Relaxed structures from a DFT study of pyrrole adsorbed on diamond(100)-(2×1), with one H on each dimer atom

They can include metastable forms and reference structures, such as a clean host or a free molecule. Learned potentials proposed many of the starting structures, and made any amorphous part.

A slab (C132H37N), relaxed in r2SCAN+rVV10 with the first 64 atoms held:
170
Lattice="10.0616 0 0 0 10.0616 0 0 0 29" pbc="T T F"
H 0 0.053 5.001
H 2.515 0.054 5
H 5.031 0.055 5
H 7.546 0.054 5
H 0 2.539 5.028
H 2.516 2.54 5.028
H 5.031 2.541 5.029
H 7.546 2.54 5.028
H 0 5.085 5
H 2.516 5.085 5
H 5.031 5.085 5.001
H 7.546 5.085 5
H 0 7.57 5.028
H 2.517 7.57 5.029
H 5.031 7.57 5.028
H 7.545 7.57 5.029
C 0 0.473 6.012
C 2.515 0.473 6.011
C 5.031 0.474 6.012
C 7.546 0.473 6.011
C 0 2.096 6.029
C 2.515 2.097 6.029
C 5.031 2.097 6.03
C 7.546 2.097 6.029
C 0 5.504 6.012
C 2.515 5.504 6.012
C 5.031 5.504 6.012
C 7.546 5.504 6.012
C 0 7.127 6.03
C 2.516 7.127 6.03
C 5.031 7.127 6.029
C 7.546 7.127 6.03
C 1.258 0.11 6.818
C 3.773 0.11 6.818
C 6.288 0.11 6.818
C 8.804 0.11 6.818
C 1.258 2.446 6.843
C 3.773 2.446 6.844
C 6.289 2.446 6.844
C 8.804 2.446 6.843
C 1.258 5.141 6.818
C 3.773 5.141 6.819
C 6.288 5.141 6.819
C 8.804 5.141 6.818
C 1.258 7.477 6.843
C 3.774 7.477 6.843
C 6.288 7.477 6.843
C 8.804 7.477 6.843
C 1.258 3.808 7.638
C 3.773 3.808 7.638
C 6.289 3.808 7.638
C 8.804 3.808 7.638
C 1.258 8.839 7.638
C 3.773 8.839 7.638
C 6.288 8.839 7.638
C 8.804 8.839 7.638
C 1.258 1.258 7.823
C 3.773 1.258 7.823
C 6.288 1.258 7.823
C 8.804 1.258 7.823
C 1.258 6.289 7.823
C 3.773 6.289 7.824
C 6.288 6.289 7.824
C 8.804 6.289 7.823
C 0 3.809 8.563
C 2.515 3.809 8.563
C 5.031 3.808 8.563
C 7.546 3.809 8.563
C 0 8.839 8.563
C 2.515 8.839 8.563
C 5.03 8.839 8.563
C 7.546 8.839 8.563
C 0 1.261 8.675
C 2.515 1.261 8.675
C 5.031 1.261 8.675
C 7.546 1.261 8.675
C 0 6.292 8.675
C 2.515 6.292 8.675
C 5.031 6.292 8.675
C 7.546 6.292 8.675
C 0 2.556 9.457
C 2.515 2.556 9.457
C 5.031 2.556 9.457
C 7.546 2.556 9.457
C 0 7.587 9.456
C 2.515 7.587 9.457
C 5.031 7.587 9.457
C 7.546 7.587 9.456
C 0 0.008 9.569
C 2.515 0.008 9.569
C 5.031 0.008 9.569
C 7.546 0.008 9.569
C 0 5.039 9.568
C 2.515 5.039 9.569
C 5.031 5.039 9.569
C 7.546 5.039 9.568
C 1.258 2.558 10.308
C 3.773 2.559 10.309
C 6.289 2.559 10.308
C 8.804 2.559 10.308
C 1.258 7.589 10.308
C 3.773 7.589 10.308
C 6.288 7.589 10.307
C 8.804 7.588 10.307
C 1.258 0.009 10.495
C 3.773 0.009 10.495
C 6.289 0.009 10.495
C 8.804 0.009 10.494
C 1.258 5.04 10.494
C 3.773 5.04 10.494
C 6.289 5.04 10.493
C 8.804 5.04 10.493
C 1.258 1.371 11.29
C 3.773 1.371 11.29
C 6.289 1.371 11.29
C 8.804 1.371 11.289
C 1.258 3.707 11.313
C 3.773 3.707 11.313
C 6.289 3.707 11.312
C 8.804 3.707 11.312
C 1.257 6.401 11.289
C 3.773 6.401 11.289
C 6.289 6.402 11.287
C 8.804 6.402 11.288
C 1.258 8.737 11.313
C 3.773 8.738 11.314
C 6.289 8.737 11.313
C 8.804 8.737 11.313
C 0 1.722 12.103
C 2.515 1.722 12.103
C 5.031 1.723 12.103
C 7.546 1.724 12.103
C -0.001 3.346 12.119
C 2.515 3.345 12.119
C 5.032 3.346 12.12
C 7.547 3.347 12.12
C 5.032 6.75 12.101
C 7.546 6.749 12.103
C 0 6.75 12.102
C 2.515 6.751 12.102
C 0 8.373 12.119
C 2.515 8.374 12.119
C 5.032 8.373 12.119
C 7.547 8.371 12.118
H 0 1.282 13.105
H 2.515 1.281 13.105
H 5.031 1.282 13.106
H 7.547 1.282 13.105
H 2.515 3.765 13.131
H 5.035 3.768 13.131
H 7.547 3.772 13.128
H 10.057 3.768 13.129
H 2.515 6.309 13.104
H 5.038 6.306 13.101
H 7.547 6.305 13.102
H 10.055 6.309 13.103
H 2.515 8.794 13.131
H 5.031 8.793 13.131
H 7.55 8.794 13.129
H 10.061 8.794 13.131
C 8.492 6.828 15.613
N 7.18 7.213 15.632
H 9.285 7.555 15.562
H 6.858 8.162 15.573
H 9.412 4.843 15.665
C 7.179 5 15.704
C 8.522 5.453 15.66
C 6.369 6.112 15.681
H 5.296 6.212 15.705
H 6.84 3.978 15.751

A slab (C132H37N), relaxed in r2SCAN+rVV10 with the first 64 atoms held:
170
Lattice="10.0616 0 0 0 10.0616 0 0 0 29" pbc="T T F"
H 0 0.053 5.001
H 2.515 0.054 5
H 5.031 0.055 5
H 7.546 0.054 5
H 0 2.539 5.028
H 2.516 2.54 5.028
H 5.031 2.541 5.029
H 7.546 2.54 5.028
H 0 5.085 5
H 2.516 5.085 5
H 5.031 5.085 5.001
H 7.546 5.085 5
H 0 7.57 5.028
H 2.517 7.57 5.029
H 5.031 7.57 5.028
H 7.545 7.57 5.029
C 0 0.473 6.012
C 2.515 0.473 6.011
C 5.031 0.474 6.012
C 7.546 0.473 6.011
C 0 2.096 6.029
C 2.515 2.097 6.029
C 5.031 2.097 6.03
C 7.546 2.097 6.029
C 0 5.504 6.012
C 2.515 5.504 6.012
C 5.031 5.504 6.012
C 7.546 5.504 6.012
C 0 7.127 6.03
C 2.516 7.127 6.03
C 5.031 7.127 6.029
C 7.546 7.127 6.03
C 1.258 0.11 6.818
C 3.773 0.11 6.818
C 6.288 0.11 6.818
C 8.804 0.11 6.818
C 1.258 2.446 6.843
C 3.773 2.446 6.844
C 6.289 2.446 6.844
C 8.804 2.446 6.843
C 1.258 5.141 6.818
C 3.773 5.141 6.819
C 6.288 5.141 6.819
C 8.804 5.141 6.818
C 1.258 7.477 6.843
C 3.774 7.477 6.843
C 6.288 7.477 6.843
C 8.804 7.477 6.843
C 1.258 3.808 7.638
C 3.773 3.808 7.638
C 6.289 3.808 7.638
C 8.804 3.808 7.638
C 1.258 8.839 7.638
C 3.773 8.839 7.638
C 6.288 8.839 7.638
C 8.804 8.839 7.638
C 1.258 1.258 7.823
C 3.773 1.258 7.823
C 6.288 1.258 7.823
C 8.804 1.258 7.823
C 1.258 6.289 7.823
C 3.773 6.289 7.824
C 6.288 6.289 7.824
C 8.804 6.289 7.823
C 0 3.809 8.563
C 2.515 3.809 8.563
C 5.031 3.809 8.563
C 7.546 3.809 8.563
C 0 8.839 8.563
C 2.515 8.839 8.563
C 5.03 8.84 8.563
C 7.546 8.839 8.563
C 0 1.261 8.675
C 2.515 1.261 8.675
C 5.031 1.261 8.675
C 7.546 1.261 8.675
C 0 6.292 8.675
C 2.515 6.292 8.675
C 5.03 6.292 8.675
C 7.546 6.292 8.675
C 0 2.556 9.457
C 2.515 2.556 9.457
C 5.031 2.556 9.457
C 7.546 2.556 9.457
C 0 7.587 9.456
C 2.515 7.587 9.457
C 5.031 7.587 9.456
C 7.546 7.587 9.456
C 0 0.008 9.569
C 2.515 0.008 9.569
C 5.031 0.009 9.569
C 7.546 0.008 9.569
C 0 5.039 9.568
C 2.515 5.039 9.569
C 5.031 5.039 9.568
C 7.546 5.039 9.568
C 1.258 2.558 10.309
C 3.773 2.559 10.309
C 6.289 2.559 10.308
C 8.804 2.559 10.308
C 1.258 7.589 10.308
C 3.773 7.589 10.308
C 6.288 7.589 10.307
C 8.804 7.588 10.307
C 1.258 0.009 10.495
C 3.773 0.009 10.495
C 6.288 0.009 10.495
C 8.804 0.009 10.494
C 1.258 5.04 10.494
C 3.773 5.04 10.494
C 6.288 5.04 10.493
C 8.804 5.04 10.493
C 1.258 1.371 11.29
C 3.773 1.371 11.29
C 6.289 1.372 11.29
C 8.804 1.371 11.29
C 1.257 3.707 11.313
C 3.773 3.708 11.313
C 6.289 3.708 11.312
C 8.803 3.707 11.312
C 1.257 6.401 11.289
C 3.773 6.401 11.288
C 6.289 6.402 11.287
C 8.803 6.402 11.288
C 1.257 8.738 11.313
C 3.773 8.738 11.314
C 6.289 8.737 11.313
C 8.804 8.737 11.313
C 0 1.722 12.103
C 2.515 1.722 12.103
C 5.031 1.723 12.103
C 7.546 1.723 12.103
C -0.001 3.346 12.12
C 2.515 3.345 12.119
C 5.032 3.346 12.12
C 7.546 3.347 12.12
C 5.031 6.75 12.1
C 7.545 6.749 12.103
C -0.001 6.75 12.103
C 2.515 6.751 12.102
C -0.001 8.373 12.119
C 2.515 8.374 12.12
C 5.031 8.372 12.119
C 7.546 8.371 12.118
H 0 1.282 13.105
H 2.515 1.281 13.105
H 5.031 1.282 13.106
H 7.547 1.282 13.105
H 2.515 3.765 13.131
H 5.035 3.769 13.13
H 7.546 3.772 13.129
H 10.058 3.768 13.13
H 2.515 6.309 13.104
H 5.037 6.305 13.1
H 7.546 6.305 13.101
H 10.055 6.31 13.104
H 2.515 8.794 13.131
H 5.03 8.794 13.131
H 7.55 8.793 13.129
H 10.06 8.794 13.131
H 6.573 8.147 15.516
C 8.283 6.913 15.616
N 6.95 7.22 15.599
H 9.033 7.685 15.562
C 7.079 5.012 15.718
H 9.318 4.989 15.728
C 8.394 5.544 15.692
H 5.129 6.109 15.655
C 6.205 6.073 15.655
H 6.801 3.972 15.78

A slab (C132H37N), relaxed in r2SCAN+rVV10 with the first 64 atoms held:
170
Lattice="10.0616 0 0 0 10.0616 0 0 0 29" pbc="T T F"
H 0 0.053 5.001
H 2.515 0.054 5
H 5.031 0.055 5
H 7.546 0.054 5
H 0 2.539 5.028
H 2.516 2.54 5.028
H 5.031 2.541 5.029
H 7.546 2.54 5.028
H 0 5.085 5
H 2.516 5.085 5
H 5.031 5.085 5.001
H 7.546 5.085 5
H 0 7.57 5.028
H 2.517 7.57 5.029
H 5.031 7.57 5.028
H 7.545 7.57 5.029
C 0 0.473 6.012
C 2.515 0.473 6.011
C 5.031 0.474 6.012
C 7.546 0.473 6.011
C 0 2.096 6.029
C 2.515 2.097 6.029
C 5.031 2.097 6.03
C 7.546 2.097 6.029
C 0 5.504 6.012
C 2.515 5.504 6.012
C 5.031 5.504 6.012
C 7.546 5.504 6.012
C 0 7.127 6.03
C 2.516 7.127 6.03
C 5.031 7.127 6.029
C 7.546 7.127 6.03
C 1.258 0.11 6.818
C 3.773 0.11 6.818
C 6.288 0.11 6.818
C 8.804 0.11 6.818
C 1.258 2.446 6.843
C 3.773 2.446 6.844
C 6.289 2.446 6.844
C 8.804 2.446 6.843
C 1.258 5.141 6.818
C 3.773 5.141 6.819
C 6.288 5.141 6.819
C 8.804 5.141 6.818
C 1.258 7.477 6.843
C 3.774 7.477 6.843
C 6.288 7.477 6.843
C 8.804 7.477 6.843
C 1.258 3.808 7.638
C 3.773 3.808 7.638
C 6.289 3.808 7.638
C 8.804 3.808 7.638
C 1.258 8.839 7.638
C 3.773 8.839 7.638
C 6.288 8.839 7.638
C 8.804 8.839 7.638
C 1.258 1.258 7.823
C 3.773 1.258 7.823
C 6.288 1.258 7.823
C 8.804 1.258 7.823
C 1.258 6.289 7.823
C 3.773 6.289 7.824
C 6.288 6.289 7.824
C 8.804 6.289 7.823
C 0 3.809 8.563
C 2.516 3.809 8.563
C 5.031 3.808 8.563
C 7.546 3.809 8.563
C 0 8.839 8.563
C 2.515 8.839 8.563
C 5.031 8.839 8.563
C 7.546 8.839 8.563
C 0 1.261 8.674
C 2.516 1.261 8.675
C 5.031 1.261 8.675
C 7.546 1.261 8.675
C 0 6.292 8.675
C 2.515 6.292 8.675
C 5.031 6.292 8.676
C 7.546 6.292 8.675
C 0 2.556 9.456
C 2.515 2.556 9.456
C 5.031 2.556 9.457
C 7.546 2.556 9.456
C 0 7.587 9.457
C 2.515 7.587 9.457
C 5.031 7.587 9.457
C 7.546 7.587 9.457
C 0 0.008 9.568
C 2.515 0.008 9.568
C 5.031 0.008 9.569
C 7.546 0.008 9.568
C 0 5.039 9.569
C 2.515 5.039 9.569
C 5.031 5.039 9.569
C 7.546 5.039 9.569
C 1.258 2.558 10.307
C 3.773 2.558 10.308
C 6.289 2.558 10.308
C 8.804 2.558 10.307
C 1.258 7.589 10.308
C 3.773 7.589 10.309
C 6.288 7.589 10.308
C 8.804 7.589 10.308
C 1.258 0.009 10.494
C 3.773 0.009 10.494
C 6.288 0.009 10.494
C 8.804 0.009 10.493
C 1.258 5.04 10.494
C 3.773 5.04 10.495
C 6.289 5.04 10.494
C 8.804 5.04 10.494
C 1.258 1.372 11.287
C 3.772 1.371 11.289
C 6.288 1.37 11.289
C 8.806 1.371 11.288
C 1.258 3.706 11.312
C 3.772 3.707 11.314
C 6.288 3.707 11.313
C 8.805 3.706 11.312
C 1.258 6.402 11.289
C 3.773 6.402 11.29
C 6.288 6.402 11.29
C 8.804 6.402 11.289
C 1.257 8.738 11.313
C 3.773 8.738 11.313
C 6.288 8.738 11.313
C 8.805 8.738 11.312
C 0.001 1.72 12.103
C 2.515 1.72 12.103
C 5.03 1.721 12.102
C 7.547 1.72 12.101
C 0 3.342 12.118
C 2.515 3.342 12.12
C 5.03 3.344 12.119
C 7.547 3.343 12.118
C 0 6.754 12.103
C 2.515 6.753 12.103
C 5.031 6.753 12.103
C 7.546 6.753 12.102
C 0 8.377 12.12
C 2.515 8.377 12.12
C 5.031 8.376 12.119
C 7.547 8.376 12.119
H 0.008 1.279 13.102
H 2.507 1.281 13.105
H 5.029 1.278 13.104
H 7.549 1.272 13.101
H 0.002 3.76 13.129
H 2.512 3.758 13.133
H 5.03 3.764 13.131
H 7.548 3.768 13.129
H 0 6.311 13.105
H 2.515 6.311 13.105
H 5.03 6.312 13.105
H 7.547 6.312 13.105
H 0.001 8.802 13.128
H 2.512 8.799 13.13
H 5.03 8.795 13.131
H 7.548 8.796 13.13
H 8.313 2.343 15.43
H 8.466 9.906 15.451
C 9.32 0.492 15.555
N 9.181 1.853 15.56
C 0.598 0.211 15.699
C 0.343 2.449 15.698
H 0.441 3.521 15.721
H 1.033 9.287 15.738
C 1.284 1.45 15.789
H 2.345 1.596 15.912

A slab (C132H37N), relaxed in r2SCAN+rVV10 with the first 64 atoms held:
170
Lattice="10.0616 0 0 0 10.0616 0 0 0 29" pbc="T T F"
H 0 0.053 5.001
H 2.515 0.054 5
H 5.031 0.055 5
H 7.546 0.054 5
H 0 2.539 5.028
H 2.516 2.54 5.028
H 5.031 2.541 5.029
H 7.546 2.54 5.028
H 0 5.085 5
H 2.516 5.085 5
H 5.031 5.085 5.001
H 7.546 5.085 5
H 0 7.57 5.028
H 2.517 7.57 5.029
H 5.031 7.57 5.028
H 7.545 7.57 5.029
C 0 0.473 6.012
C 2.515 0.473 6.011
C 5.031 0.474 6.012
C 7.546 0.473 6.011
C 0 2.096 6.029
C 2.515 2.097 6.029
C 5.031 2.097 6.03
C 7.546 2.097 6.029
C 0 5.504 6.012
C 2.515 5.504 6.012
C 5.031 5.504 6.012
C 7.546 5.504 6.012
C 0 7.127 6.03
C 2.516 7.127 6.03
C 5.031 7.127 6.029
C 7.546 7.127 6.03
C 1.258 0.11 6.818
C 3.773 0.11 6.818
C 6.288 0.11 6.818
C 8.804 0.11 6.818
C 1.258 2.446 6.843
C 3.773 2.446 6.844
C 6.289 2.446 6.844
C 8.804 2.446 6.843
C 1.258 5.141 6.818
C 3.773 5.141 6.819
C 6.288 5.141 6.819
C 8.804 5.141 6.818
C 1.258 7.477 6.843
C 3.774 7.477 6.843
C 6.288 7.477 6.843
C 8.804 7.477 6.843
C 1.258 3.808 7.638
C 3.773 3.808 7.638
C 6.289 3.808 7.638
C 8.804 3.808 7.638
C 1.258 8.839 7.638
C 3.773 8.839 7.638
C 6.288 8.839 7.638
C 8.804 8.839 7.638
C 1.258 1.258 7.823
C 3.773 1.258 7.823
C 6.288 1.258 7.823
C 8.804 1.258 7.823
C 1.258 6.289 7.823
C 3.773 6.289 7.824
C 6.288 6.289 7.824
C 8.804 6.289 7.823
C 0 3.809 8.563
C 2.515 3.809 8.563
C 5.031 3.809 8.563
C 7.546 3.809 8.563
C 0 8.839 8.563
C 2.515 8.839 8.563
C 5.031 8.839 8.563
C 7.546 8.839 8.563
C 0 1.261 8.675
C 2.515 1.261 8.675
C 5.031 1.261 8.675
C 7.546 1.261 8.675
C 0 6.292 8.675
C 2.515 6.292 8.675
C 5.031 6.292 8.675
C 7.546 6.292 8.675
C 0 2.555 9.456
C 2.515 2.555 9.456
C 5.031 2.556 9.456
C 7.546 2.555 9.457
C 0 7.587 9.457
C 2.515 7.587 9.457
C 5.031 7.587 9.457
C 7.546 7.586 9.457
C 0 0.008 9.569
C 2.515 0.008 9.569
C 5.031 0.008 9.569
C 7.546 0.008 9.569
C 0 5.039 9.568
C 2.515 5.039 9.568
C 5.031 5.039 9.569
C 7.546 5.039 9.569
C 1.258 2.559 10.307
C 3.773 2.559 10.307
C 6.289 2.558 10.308
C 8.804 2.558 10.308
C 1.258 7.589 10.308
C 3.773 7.589 10.308
C 6.288 7.589 10.309
C 8.804 7.589 10.309
C 1.258 0.009 10.495
C 3.773 0.009 10.495
C 6.288 0.009 10.494
C 8.804 0.009 10.495
C 1.258 5.04 10.493
C 3.773 5.04 10.493
C 6.289 5.04 10.494
C 8.804 5.04 10.494
C 1.258 1.372 11.289
C 3.772 1.372 11.289
C 6.289 1.371 11.289
C 8.805 1.371 11.289
C 1.258 3.707 11.311
C 3.772 3.707 11.311
C 6.289 3.707 11.312
C 8.805 3.707 11.313
C 1.258 6.401 11.288
C 3.772 6.401 11.288
C 6.288 6.401 11.289
C 8.804 6.401 11.289
C 1.258 8.737 11.314
C 3.773 8.737 11.314
C 6.288 8.738 11.314
C 8.804 8.738 11.314
C 0.001 1.724 12.103
C 2.515 1.725 12.102
C 5.03 1.723 12.101
C 7.546 1.722 12.102
C 0.001 3.346 12.119
C 2.515 3.348 12.12
C 5.03 3.346 12.118
C 7.546 3.345 12.119
C 2.515 6.75 12.103
C 0.001 6.751 12.103
C 5.03 6.751 12.102
C 7.546 6.752 12.102
C 0 8.374 12.12
C 2.515 8.373 12.12
C 5.03 8.374 12.12
C 7.546 8.374 12.12
H 0.001 1.283 13.106
H 2.513 1.284 13.105
H 5.032 1.277 13.103
H 7.547 1.28 13.105
H 0.008 3.764 13.13
H 2.51 3.772 13.126
H 5.027 3.771 13.127
H 7.547 3.766 13.13
H 0.005 6.307 13.105
H 2.515 6.303 13.102
H 5.026 6.309 13.104
H 7.547 6.311 13.105
H 0 8.794 13.131
H 2.515 8.793 13.132
H 5.031 8.793 13.132
H 7.547 8.794 13.131
H 3.921 2.335 15.422
H 4.635 4.731 15.543
H 1.453 1.973 15.629
N 3.271 3.088 15.561
C 3.607 4.415 15.601
C 1.914 2.946 15.654
C 2.442 5.134 15.733
C 1.37 4.205 15.765
H 2.37 6.208 15.804
H 0.321 4.43 15.865
